Relaxed point defects in Mg2CuNi3 (R-3m)

Each is one defect in a periodic cell, named by the atoms that it adds and removes. Nearby atoms may have rearranged, and its site needn't be the most stable one. Unless it was free, the lattice is the bulk crystal's, which may come from another functional.

One Mg vacancy (Cu8Mg15Ni24, net moment 6.3 μB), relaxed in r2SCAN:
47
Lattice="-9.6068 0 0 4.8034 8.3198 0 -4.8034 -2.7733 -7.8629" pbc="T T T"
Cu -7.199 1.39 -7.852
Cu -2.408 1.39 -7.852
Cu -4.803 5.539 -7.852
Mg -9.607 0 -7.352
Mg -4.803 0.034 -7.339
Mg -7.176 4.143 -7.339
Mg -2.431 4.143 -7.339
Ni -13.203 -2.076 -5.961
Ni -6.01 -2.076 -5.961
Ni -9.607 4.153 -5.961
Ni -7.194 0 -5.884
Ni -2.413 0 -5.884
Ni -8.401 2.089 -5.884
Ni -5.998 2.083 -5.886
Ni -3.608 2.083 -5.886
Ni -1.206 2.089 -5.884
Ni -4.803 4.153 -5.886
Ni -6.01 6.23 -5.884
Ni -3.597 6.23 -5.884
Mg -4.803 -0.188 -4.366
Mg -9.607 0 -4.432
Mg -7.368 4.254 -4.366
Mg -2.239 4.254 -4.366
Cu -4.803 2.773 -3.929
Cu 0 2.775 -3.929
Cu -2.4 6.932 -3.929
Cu 2.4 6.932 -3.929
Mg -7.18 1.401 -3.447
Mg -2.427 1.401 -3.447
Mg -4.803 5.518 -3.447
Ni -10.808 -0.693 -1.987
Ni -8.406 -0.693 -1.987
Ni -9.607 1.387 -1.987
Ni -4.803 1.384 -1.964
Ni -6.007 3.468 -1.964
Ni -3.6 3.468 -1.964
Ni -6.031 -0.666 -1.941
Ni -3.576 -0.666 -1.941
Ni -8.396 3.43 -1.941
Ni -1.211 3.43 -1.941
Ni -7.168 5.556 -1.941
Ni -2.438 5.556 -1.941
Mg 0 5.547 -0.748
Mg -7.21 1.384 -0.507
Mg -2.396 1.384 -0.507
Mg -4.803 5.553 -0.507
Cu -9.607 0 -0.033

One Ni vacancy (Cu8Mg16Ni23, net moment 5.8 μB), relaxed in r2SCAN:
47
Lattice="-9.6068 0 0 4.8034 8.3198 0 -4.8034 -2.7733 -7.8629" pbc="T T T"
Cu -4.801 5.542 -7.858
Cu -0.002 5.542 -7.858
Mg -9.614 0.003 -7.356
Mg -4.796 0.003 -7.356
Mg -7.205 4.158 -7.357
Mg -2.402 4.182 -7.338
Ni -8.408 -2.073 -5.895
Ni -6.002 -2.073 -5.895
Ni -7.205 0 -5.897
Ni -2.402 0 -5.897
Ni -10.809 2.087 -5.921
Ni -8.408 2.073 -5.899
Ni -6.002 2.073 -5.899
Ni -3.601 2.087 -5.921
Ni -4.803 4.16 -5.897
Ni 0 4.16 -5.897
Ni -6.006 6.233 -5.873
Ni 1.202 6.233 -5.873
Mg -7.205 4.138 -4.457
Mg -9.614 -0.003 -4.438
Mg -4.796 -0.003 -4.438
Mg -2.402 4.162 -4.437
Cu -7.205 -1.382 -3.93
Cu -9.605 2.778 -3.937
Cu -4.805 2.778 -3.937
Cu 2.402 6.917 -3.897
Mg -7.205 1.374 -3.428
Mg -2.402 1.399 -3.433
Mg -4.794 5.548 -3.435
Mg -0.009 5.548 -3.435
Ni -3.585 -0.675 -1.965
Ni -1.219 -0.675 -1.965
Ni -4.803 1.387 -1.966
Ni 0 1.387 -1.966
Ni -8.388 3.448 -1.967
Ni -6.022 3.448 -1.967
Ni -3.61 3.486 -1.97
Ni -1.193 3.486 -1.97
Ni -2.402 5.547 -1.966
Ni -3.61 7.607 -1.962
Ni -1.193 7.607 -1.962
Mg -7.205 1.374 -0.498
Mg -2.402 1.399 -0.503
Mg -4.794 5.545 -0.497
Mg -0.009 5.545 -0.497
Cu -7.205 4.176 -0.034
Cu -2.402 4.155 -0.002

One Cu vacancy (Cu7Mg16Ni24, net moment 6.1 μB), relaxed in r2SCAN:
47
Lattice="-9.6068 0 0 4.8034 8.3198 0 -4.8034 -2.7733 -7.8629" pbc="T T T"
Mg -9.607 0 -7.367
Mg -4.803 -0.012 -7.36
Mg -7.216 4.166 -7.36
Mg -2.391 4.166 -7.36
Ni -7.196 -0.005 -5.909
Ni -2.411 -0.005 -5.909
Ni -8.406 2.091 -5.909
Ni -6.005 2.08 -5.894
Ni -3.602 2.08 -5.894
Ni -1.201 2.091 -5.909
Ni -4.803 4.161 -5.894
Ni 0 4.184 -5.909
Ni -6.013 6.234 -5.909
Ni -3.593 6.234 -5.909
Ni -1.18 6.228 -5.909
Ni 1.18 6.228 -5.909
Mg -9.607 0 -4.45
Mg -4.803 -0.002 -4.438
Mg -7.207 4.161 -4.438
Mg -2.4 4.161 -4.438
Cu -7.205 -1.387 -3.931
Cu -2.402 -1.387 -3.931
Cu -4.803 2.773 -3.931
Cu 0 2.773 -3.931
Mg -7.207 1.385 -3.425
Mg -2.4 1.385 -3.425
Mg -4.803 5.549 -3.425
Mg 0 5.547 -3.413
Ni -10.786 -0.681 -1.954
Ni -8.427 -0.681 -1.954
Ni -6.013 -0.688 -1.954
Ni -3.593 -0.688 -1.954
Ni -9.607 1.362 -1.954
Ni -4.803 1.386 -1.968
Ni -8.406 3.456 -1.954
Ni -6.005 3.467 -1.968
Ni -3.602 3.467 -1.968
Ni -1.201 3.456 -1.954
Ni -7.196 5.552 -1.954
Ni -2.411 5.552 -1.954
Mg -7.216 1.381 -0.503
Mg -2.391 1.381 -0.503
Mg 0 5.547 -0.496
Mg -4.803 5.559 -0.503
Cu -4.803 0 0
Cu -2.402 4.16 0
Cu 2.402 4.16 0
